Relaxed point defects in Ba2ScNbO6 (Fm-3m)

Each is one defect in a periodic cell, named by the atoms that it adds and removes. Nearby atoms may have rearranged, and its site needn't be the most stable one. Unless it was free, the lattice is the bulk crystal's, which may come from another functional.

One interstitial F atom (Ba12FNb6O36Sc6, charge -1), loosely relaxed in r2SCAN:
61
Lattice="8.2378 4.1189 -4.1189 4.1189 -8.2378 -4.1189 -4.1189 -4.1189 -8.2378" pbc="T T T"
Sc 8.217 -8.214 -16.445
Ba 6.166 -6.159 -14.422
O 6.225 -8.256 -12.358
O 8.238 -6.238 -12.372
O 4.131 -6.132 -12.371
Nb 4.063 -4.098 -12.356
O 2.028 -8.225 -12.311
Sc 4.12 -8.234 -12.34
O 6.116 -4.095 -12.341
O 4.065 -2.097 -12.33
Ba 6.137 -6.122 -10.498
Ba 2.056 -10.289 -10.265
O -0.005 -8.223 -10.321
Ba 2.068 -6.188 -10.27
O 4.129 -4.134 -10.328
Ba 6.19 -2.084 -10.266
O 4.139 -8.212 -10.24
O -0.051 -4.081 -10.242
O 8.237 -4.124 -10.237
Ba 2.106 -2.069 -10.222
O 4.124 -0.016 -10.223
O 2.016 -4.145 -8.259
Nb 4.18 -8.291 -8.227
Sc 0.027 -8.239 -8.222
O 2.094 -8.249 -8.219
F 6.694 -6.718 -8.23
O 4.086 -6.272 -8.214
O -0.004 -6.134 -8.237
O 8.861 -6.009 -8.198
Sc 4.163 -4.175 -8.219
Nb 8.285 -4.163 -8.216
O -2.009 -4.12 -8.189
Nb 0.003 -4.132 -8.226
O 6.269 -4.083 -8.219
O 10.31 -3.855 -8.224
O 0.004 -2.114 -8.201
O 8.258 -2.092 -8.216
O 4.117 -2.036 -8.192
O 6.109 -0.077 -8.213
Nb 4.125 -0.021 -8.216
Sc 8.227 -0.011 -8.236
O 4.153 -8.255 -6.206
Ba 2.083 -6.196 -6.171
O 0.019 -4.152 -6.221
O 8.238 -4.133 -6.201
Ba 2.056 -2.11 -6.219
Ba 6.191 -2.072 -6.168
O 4.085 0.035 -6.2
Ba 6.191 2.071 -6.222
O 4.121 -4.121 -6.109
O 8.227 0.02 -6.117
Ba 6.123 -6.116 -5.963
O -0.249 -2.073 -4.152
O 4.155 -6.091 -4.07
O 2.107 -4.064 -4.093
Nb 4.106 -4.057 -4.082
O 4.208 -2.092 -4.106
O 1.902 -0.655 -4.102
O 6.22 -0.079 -4.094
Sc 4.036 0.076 -4.1
Ba 2.054 -2.09 -1.973

One interstitial F atom (Ba12FNb6O36Sc6, charge +1), loosely relaxed in r2SCAN:
61
Lattice="8.2378 4.1189 -4.1189 4.1189 -8.2378 -4.1189 -4.1189 -4.1189 -8.2378" pbc="T T T"
Ba 6.216 -6.147 -14.403
Sc 0.038 -12.31 -12.353
O 2.049 -8.17 -12.321
Sc 4.169 -8.185 -12.336
O 6.275 -8.189 -12.349
O 8.328 -6.176 -12.33
O 4.169 -6.084 -12.34
Nb 4.182 -4.078 -12.343
O 6.182 -4.083 -12.33
O 4.16 -2.069 -12.314
Ba 2.037 -10.263 -10.398
O 0.043 -8.203 -10.327
Ba 2.078 -6.106 -10.31
Ba 6.238 -6.125 -10.31
O 4.169 -4.105 -10.333
Ba 2.125 -2.001 -10.273
Ba 6.215 -2.004 -10.264
O 4.205 -8.212 -10.188
O 0.039 -4.076 -10.234
O 8.273 -4.075 -10.227
O 4.155 0.077 -10.242
O 4.15 -1.979 -8.257
Sc 0.032 -8.194 -8.209
Nb 4.02 -8.123 -8.22
O 2.111 -8.039 -8.223
O 4.19 -6.199 -8.21
O 0.029 -6.075 -8.189
O 8.311 -6.083 -8.201
O -1.968 -4.072 -8.219
Nb 0.048 -4.069 -8.207
O 2.059 -4.087 -8.233
Sc 4.174 -4.064 -8.236
O 6.271 -4.092 -8.226
Nb 8.276 -4.083 -8.211
O 10.294 -4.058 -8.233
O 0.041 -2.055 -8.236
O 8.266 -2.06 -8.217
O 6.152 -0.062 -8.204
Nb 4.19 0.056 -8.231
O 4.19 -8.257 -6.252
Ba 2.17 -2.028 -6.312
O 8.274 -4.076 -6.204
O 0.063 -4.047 -6.197
Ba 6.238 -2.029 -6.167
O 4.137 0.036 -6.198
Ba 2.085 -6.107 -6.133
Ba 6.218 -6.098 -6.126
O 4.175 -4.047 -6.123
O 8.295 0.087 -6.114
Ba 6.157 2.09 -6.063
O 4.191 -6.091 -4.147
O 2.158 -4.189 -4.098
Sc 0.049 -4.124 -4.096
Nb 4.129 -4.061 -4.11
O -0.573 -2.055 -4.12
O 4.085 -2.046 -4.098
O 0.845 -1.768 -4.107
Sc 4.255 0.04 -4.093
O 6.274 0.03 -4.109
F 2.155 0.311 -4.08
Ba 2.178 -2.029 -1.908

One interstitial F atom (Ba12FNb6O36Sc6, atomic moments summing to 0.9 μB), loosely relaxed in r2SCAN:
61
Lattice="8.2378 4.1189 -4.1189 4.1189 -8.2378 -4.1189 -4.1189 -4.1189 -8.2378" pbc="T T T"
Ba 6.205 -6.158 -14.414
O 6.26 -8.209 -12.358
Sc 0.031 -12.307 -12.349
O 2.042 -8.191 -12.326
Sc 4.157 -8.195 -12.331
O 8.291 -6.199 -12.334
O 4.152 -6.093 -12.343
Nb 4.157 -4.089 -12.345
O 6.159 -4.102 -12.326
O 4.138 -2.075 -12.321
Ba 2.045 -10.27 -10.35
O 0.026 -8.21 -10.319
Ba 2.094 -6.157 -10.276
Ba 6.225 -6.108 -10.349
O 4.155 -4.106 -10.337
Ba 2.119 -2.011 -10.279
Ba 6.21 -2.017 -10.254
O 4.18 -8.172 -10.221
O -0.009 -4.097 -10.242
O 8.259 -4.083 -10.229
O 4.143 0.056 -10.238
O 2.037 -4.096 -8.267
O 4.145 -2.001 -8.253
Sc 0.06 -8.216 -8.208
Nb 4.093 -8.233 -8.219
O 2.115 -8.148 -8.215
F 6.308 -7.552 -8.214
O 4.092 -6.204 -8.218
O 0.032 -6.098 -8.192
O 8.411 -6.064 -8.183
O -1.98 -4.088 -8.2
Nb 0.029 -4.091 -8.222
Sc 4.167 -4.131 -8.238
O 6.267 -4.126 -8.225
Nb 8.279 -4.089 -8.212
O 10.299 -4.019 -8.229
O 0.031 -2.072 -8.243
O 8.253 -2.061 -8.222
O 6.137 -0.083 -8.208
Nb 4.171 0.026 -8.229
Ba 2.143 -2.076 -6.348
O 4.186 -8.203 -6.22
Ba 2.1 -6.15 -6.159
O 0.06 -4.076 -6.215
O 8.262 -4.065 -6.202
Ba 6.22 -2.032 -6.171
O 4.112 0.024 -6.197
Ba 6.195 -6.085 -6.088
O 4.154 -4.069 -6.119
O 8.273 0.054 -6.111
Ba 6.171 2.092 -6.103
O 4.168 -6.082 -4.117
Sc 0.028 -4.077 -4.107
O 2.138 -4.14 -4.095
Nb 4.12 -4.05 -4.1
O -0.561 -2.059 -4.116
O 4.156 -2.056 -4.097
O 1.34 -1.417 -4.108
Sc 4.216 0.034 -4.093
O 6.249 0.019 -4.096
Ba 2.147 -2.068 -1.863
